Relaxed surfaces of La3Pt3Bi4 (I-43d)

Miller indices refer to the conventional cell with roughly a = 10.3 Å. A slab's termination, or an adsorbate's site, needn't be the most stable one. Unless it was free, the lattice is the bulk crystal's, which may come from another functional.

A (110) slab with H added as an adsorbate (16 Bi, 1 H, 12 La and 12 Pt atoms), relaxed in r2SCAN with the first 21 atoms held:
41
Lattice="8.858 0 0 -2.9527 8.3514 0 0 0 30.105" pbc="T T F"
Bi 6.078 0.028 6.849
Bi 2.481 3.502 7.494
Pt 5.035 2.375 7.744
La 5.12 5.58 7.733
Pt 2.313 6.135 8.36
La -0.631 2.132 8.554
Bi -0.483 5.579 8.738
La 3.618 0.483 9.378
Pt -2.227 7.705 9.443
Bi 3.868 7.759 10.127
Bi 5.389 3.506 10.281
Pt -0.726 3.725 10.992
La 2.198 4.759 11.078
Bi 0.969 1.473 11.438
Pt 3.665 2.115 12.024
La -2.213 6.305 11.986
Bi 1 7.688 12.606
La 6.644 1.615 12.91
Pt 3.65 6.829 12.953
Bi 0.019 4.228 13.801
Bi 4.448 4.228 13.804
La 2.214 1.607 14.693
Pt -0.769 6.83 14.683
Bi 5.422 7.688 14.992
Pt 8.08 2.119 15.57
La 2.23 6.308 15.635
Bi 5.381 1.46 16.182
La 6.641 4.752 16.53
Pt 3.732 3.734 16.594
Bi 0.984 3.516 17.3
Bi -0.464 7.762 17.431
La 8.036 0.498 18.224
Pt 2.122 7.879 18.512
Bi 3.977 5.587 18.796
La 3.816 2.208 19.135
Pt -2.073 6.253 19.24
H 5.939 0.349 19.654
Pt 0.534 2.445 19.841
La 0.731 5.632 19.869
Bi 6.87 3.623 20.119
Bi 1.604 0.128 20.764

A (110) slab with H added as an adsorbate (16 Bi, 1 H, 12 La and 12 Pt atoms), relaxed in r2SCAN with the first 21 atoms held:
41
Lattice="8.858 0 0 -2.9527 8.3514 0 0 0 30.105" pbc="T T F"
Bi 6.078 0.028 6.849
Bi 2.481 3.502 7.494
Pt 5.035 2.375 7.744
La 5.12 5.58 7.733
Pt 2.313 6.135 8.36
La -0.631 2.132 8.554
Bi -0.483 5.579 8.738
La 3.618 0.483 9.378
Pt -2.227 7.705 9.443
Bi 3.868 7.759 10.127
Bi 5.389 3.506 10.281
Pt -0.726 3.725 10.992
La 2.198 4.759 11.078
Bi 0.969 1.473 11.438
Pt 3.665 2.115 12.024
La -2.213 6.305 11.986
Bi 1 7.688 12.606
La 6.644 1.615 12.91
Pt 3.65 6.829 12.953
Bi 0.019 4.228 13.801
Bi 4.448 4.228 13.804
La 2.213 1.616 14.693
Pt -0.757 6.818 14.681
Bi 5.441 7.69 15.002
Pt 8.081 2.133 15.573
La 2.249 6.296 15.631
Bi 5.39 1.397 16.161
La 6.657 4.738 16.541
Pt 3.762 3.697 16.62
Bi 0.994 3.526 17.33
Bi -0.528 7.768 17.421
La 8.024 0.534 18.228
Pt 2.266 7.992 18.405
Bi 3.972 5.58 18.783
La 3.762 2.155 19.147
Pt -2.114 6.328 19.273
La 0.707 5.724 19.841
Pt 0.438 2.533 19.865
H 2.022 8.041 20.038
Bi 6.813 3.707 20.17
Bi 1.445 0.21 20.846

A (110) slab with O added as an adsorbate (16 Bi, 12 La, 1 O and 12 Pt atoms), relaxed in r2SCAN with the first 21 atoms held:
41
Lattice="8.858 0 0 -2.9527 8.3514 0 0 0 30.105" pbc="T T F"
Bi 6.078 0.028 6.849
Bi 2.481 3.502 7.494
Pt 5.035 2.375 7.744
La 5.12 5.58 7.733
Pt 2.313 6.135 8.36
La -0.631 2.132 8.554
Bi -0.483 5.579 8.738
La 3.618 0.483 9.378
Pt -2.227 7.705 9.443
Bi 3.868 7.759 10.127
Bi 5.389 3.506 10.281
Pt -0.726 3.725 10.992
La 2.198 4.759 11.078
Bi 0.969 1.473 11.438
Pt 3.665 2.115 12.024
La -2.213 6.305 11.986
Bi 1 7.688 12.606
La 6.644 1.615 12.91
Pt 3.65 6.829 12.953
Bi 0.019 4.228 13.801
Bi 4.448 4.228 13.804
La 2.236 1.635 14.708
Pt -0.751 6.819 14.676
Bi 5.436 7.699 14.979
Pt -0.705 2.156 15.603
La 2.249 6.256 15.589
Bi 5.425 1.476 16.203
La 6.627 4.748 16.547
Pt 3.749 3.687 16.625
Bi -0.492 7.651 17.346
Bi 1.033 3.569 17.458
Pt 2.382 7.676 18.075
La 8.174 0.513 18.19
Bi 3.968 5.484 18.907
La 3.72 1.753 19.328
Pt -2.146 6.331 19.321
Pt 0.683 2.344 19.927
Bi 7.077 3.677 20.031
La 0.754 6.138 20.106
O 0.528 8.313 20.708
Bi 1.21 0.012 21.167

A (110) slab with O added as an adsorbate (16 Bi, 12 La, 1 O and 12 Pt atoms), relaxed in r2SCAN with the first 21 atoms held:
41
Lattice="8.858 0 0 -2.9527 8.3514 0 0 0 30.105" pbc="T T F"
Bi 6.078 0.028 6.849
Bi 2.481 3.502 7.494
Pt 5.035 2.375 7.744
La 5.12 5.58 7.733
Pt 2.313 6.135 8.36
La -0.631 2.132 8.554
Bi -0.483 5.579 8.738
La 3.618 0.483 9.378
Pt -2.227 7.705 9.443
Bi 3.868 7.759 10.127
Bi 5.389 3.506 10.281
Pt -0.726 3.725 10.992
La 2.198 4.759 11.078
Bi 0.969 1.473 11.438
Pt 3.665 2.115 12.024
La -2.213 6.305 11.986
Bi 1 7.688 12.606
La 6.644 1.615 12.91
Pt 3.65 6.829 12.953
Bi 0.019 4.228 13.801
Bi 4.448 4.228 13.804
Pt -0.85 6.825 14.623
La 2.215 1.609 14.704
Bi 5.39 7.67 15.062
La 2.135 6.332 15.542
Pt 8.088 2.093 15.575
Bi 5.348 1.536 16.262
La 6.737 4.728 16.519
Pt 3.701 3.81 16.579
Bi 0.984 3.516 17.283
Bi -0.551 7.826 17.559
Pt 2.183 7.719 18.131
La 8.046 0.705 18.279
Bi 4.139 5.856 18.424
La 3.713 2.57 19.307
Pt -2.095 6.185 19.268
Pt 0.56 2.418 19.939
La 0.98 5.554 19.937
O 3.018 4.575 20.056
Bi 6.964 3.647 20.237
Bi 1.759 0.074 20.705

A (110) slab (16 Bi, 12 La and 12 Pt atoms), relaxed in r2SCAN with the first 21 atoms held:
40
Lattice="8.858 0 0 -2.9527 8.3514 0 0 0 30.105" pbc="T T F"
Bi 6.078 0.028 6.849
Bi 2.481 3.502 7.494
Pt 5.035 2.375 7.744
La 5.12 5.58 7.733
Pt 2.313 6.135 8.36
La -0.631 2.132 8.554
Bi -0.483 5.579 8.738
La 3.618 0.483 9.378
Pt -2.227 7.705 9.443
Bi 3.868 7.759 10.127
Bi 5.389 3.506 10.281
Pt -0.726 3.725 10.992
La 2.198 4.759 11.078
Bi 0.969 1.473 11.438
Pt 3.665 2.115 12.024
La -2.213 6.305 11.986
Bi 1 7.688 12.606
La 6.644 1.615 12.91
Pt 3.65 6.829 12.953
Bi 0.019 4.228 13.801
Bi 4.448 4.228 13.804
La 2.217 1.613 14.694
Pt -0.776 6.827 14.653
Bi 5.433 7.686 15
Pt 8.098 2.115 15.581
La 2.221 6.306 15.622
Bi 5.4 1.471 16.168
La 6.629 4.756 16.528
Pt 3.709 3.722 16.614
Bi 0.969 3.506 17.324
Bi -0.562 7.758 17.478
La 8.048 0.488 18.233
Pt 2.2 7.7 18.165
Bi 3.949 5.577 18.869
La 3.8 2.127 19.057
Pt -2.115 6.14 19.245
Pt 0.61 2.377 19.861
La 0.689 5.576 19.878
Bi 6.909 3.506 20.114
Bi 1.646 0.028 20.76

A (211) slab (24 Bi, 18 La and 18 Pt atoms), relaxed in r2SCAN with the first 30 atoms held:
60
Lattice="8.858 0 0 0 14.465 0 0 0 27.3009" pbc="T T F"
Bi 5.231 8.505 6.456
Bi 0.802 13.193 6.456
La 2.129 10.041 6.931
La 6.558 11.656 6.931
Pt 7.753 9.069 7.446
Pt 3.324 12.629 7.446
La 8.19 1.814 7.537
La 3.761 5.419 7.537
Pt 5.313 2.792 8.053
Pt 0.884 4.441 8.053
Bi 0.911 7.245 8.349
Bi 5.34 14.453 8.349
Bi 2.534 2.295 8.577
Bi 6.963 4.938 8.577
Pt 3.566 8.153 8.788
Pt 7.995 13.544 8.788
Bi 4.432 10.824 9.38
Bi 0.003 10.874 9.38
La 6.577 8.153 9.916
La 2.148 13.545 9.916
Bi 8.363 1.212 10.746
Bi 3.934 6.021 10.746
La 5.167 2.712 10.923
La 0.738 4.52 10.923
Pt 2.214 1.808 11.445
Pt 6.643 5.424 11.445
La 2.214 9.041 11.445
La 6.643 12.657 11.445
Pt 8.12 9.945 11.967
Pt 3.691 11.753 11.967
Bi 8.357 7.238 12.815
Bi 3.928 14.459 12.815
Bi 5.389 9.623 12.852
Bi 0.96 12.074 12.852
Pt 6.632 0.948 12.966
Pt 2.203 6.285 12.966
Bi 2.964 3.631 13.589
Bi 7.393 3.601 13.589
La 0.763 0.937 14.07
La 5.192 6.296 14.07
Bi 2.479 8.432 14.773
Bi 6.908 13.266 14.773
La 8.012 9.966 15.083
La 3.583 11.732 15.083
La 5.093 1.797 15.567
La 0.664 5.436 15.567
Pt 5.16 8.99 15.739
Pt 0.731 12.707 15.739
Pt 2.105 2.766 16.188
Pt 6.534 4.466 16.188
Pt 0.579 8.147 16.82
Pt 5.008 13.55 16.82
Bi 8.38 2.545 17.145
Bi 3.951 4.688 17.145
Bi 2.389 0.004 17.298
Bi 6.818 7.228 17.298
La 3.472 8.265 17.898
Bi 5.602 10.837 17.902
Bi 1.173 10.86 17.902
La 7.901 13.433 17.898

A (211) slab with H added as an adsorbate (24 Bi, 1 H, 18 La and 18 Pt atoms), relaxed in r2SCAN with the first 30 atoms held:
61
Lattice="8.858 0 0 0 14.465 0 0 0 27.3009" pbc="T T F"
Bi 5.231 8.505 6.456
Bi 0.802 13.193 6.456
La 2.129 10.041 6.931
La 6.558 11.656 6.931
Pt 7.753 9.069 7.446
Pt 3.324 12.629 7.446
La 8.19 1.814 7.537
La 3.761 5.419 7.537
Pt 5.313 2.792 8.053
Pt 0.884 4.441 8.053
Bi 0.911 7.245 8.349
Bi 5.34 14.453 8.349
Bi 2.534 2.295 8.577
Bi 6.963 4.938 8.577
Pt 3.566 8.153 8.788
Pt 7.995 13.544 8.788
Bi 4.432 10.824 9.38
Bi 0.003 10.874 9.38
La 6.577 8.153 9.916
La 2.148 13.545 9.916
Bi 8.363 1.212 10.746
Bi 3.934 6.021 10.746
La 5.167 2.712 10.923
La 0.738 4.52 10.923
Pt 2.214 1.808 11.445
Pt 6.643 5.424 11.445
La 2.214 9.041 11.445
La 6.643 12.657 11.445
Pt 8.12 9.945 11.967
Pt 3.691 11.753 11.967
Bi 3.943 0.017 12.804
Bi 8.369 7.241 12.809
Bi 0.937 12.085 12.845
Bi 5.391 9.627 12.898
Pt 6.655 0.888 13.006
Pt 2.204 6.311 12.966
Bi 2.994 3.64 13.56
Bi 7.406 3.605 13.578
La 0.758 0.9 14.059
La 5.214 6.329 14.075
Bi 2.509 8.479 14.783
Bi 6.879 13.188 14.91
La 3.583 11.818 14.97
La 8.086 9.926 15.07
La 5.172 1.764 15.59
La 0.729 5.483 15.551
Pt 5.227 9.066 15.814
Pt 0.692 12.654 15.78
Pt 2.157 2.726 16.104
Pt 6.598 4.563 16.119
Pt 0.67 8.287 16.947
Bi 8.46 2.619 17.111
Bi 3.997 4.607 17.09
Bi 2.474 0.064 17.22
Pt 5.248 13.561 17.249
Bi 6.941 7.252 17.252
H 5.792 0.593 17.689
La 3.543 7.904 17.811
Bi 1.464 10.897 17.905
Bi 4.719 10.984 17.975
La 8.126 13.799 17.959

A (211) slab with H added as an adsorbate (24 Bi, 1 H, 18 La and 18 Pt atoms), relaxed in r2SCAN with the first 30 atoms held:
61
Lattice="8.858 0 0 0 14.465 0 0 0 27.3009" pbc="T T F"
La 3.486 8.261 6.896
Bi 5.621 10.834 6.896
Bi 1.192 10.864 6.896
La 7.915 13.437 6.896
Bi 2.388 0.007 7.512
Bi 6.817 7.225 7.512
Bi 8.407 2.537 7.677
Bi 3.978 4.695 7.677
Pt 0.577 8.141 7.964
Pt 5.006 13.557 7.964
Pt 2.124 2.786 8.653
Pt 6.553 4.447 8.653
Pt 5.164 9.002 9.062
Pt 0.735 12.696 9.062
La 5.113 1.795 9.237
La 0.684 5.438 9.237
La 8.023 9.958 9.714
La 3.594 11.739 9.714
Bi 2.476 8.467 10.008
Bi 6.905 13.231 10.008
La 0.738 0.904 10.746
La 5.167 6.328 10.746
Bi 2.961 3.616 11.268
Bi 7.39 3.616 11.268
Pt 6.643 0.904 11.79
Pt 2.214 6.328 11.79
Bi 3.934 0 11.956
Bi 8.363 7.233 11.956
Bi 5.411 9.637 11.967
Bi 0.982 12.061 11.967
Pt 8.157 9.937 12.773
Pt 3.7 11.772 12.832
Pt 2.232 1.795 13.378
La 2.233 9.016 13.426
La 6.613 12.654 13.402
Pt 6.678 5.451 13.452
La 5.17 2.734 13.88
La 0.761 4.492 13.858
Bi 8.363 1.182 14.026
Bi 3.927 6.028 14.068
La 6.636 8.195 14.786
La 2.238 13.537 14.94
Bi 4.408 10.77 15.418
Bi 0.095 10.919 15.402
Pt 7.953 13.528 16
Bi 2.498 2.2 16.218
Bi 1.085 7.134 16.224
Bi 6.959 4.854 16.294
Pt 3.81 8.064 16.264
Bi 5.273 14.355 16.474
Pt 5.303 2.688 16.732
Pt 0.815 4.347 16.736
Pt 7.984 9.031 17.224
La 8.164 1.698 17.286
La 3.647 5.197 17.283
Pt 3.507 12.306 17.712
La 6.592 11.517 17.808
La 2.114 9.887 17.864
Bi 5.924 7.479 18.106
Bi 0.897 13.102 18.218
H 4.298 11.397 18.887
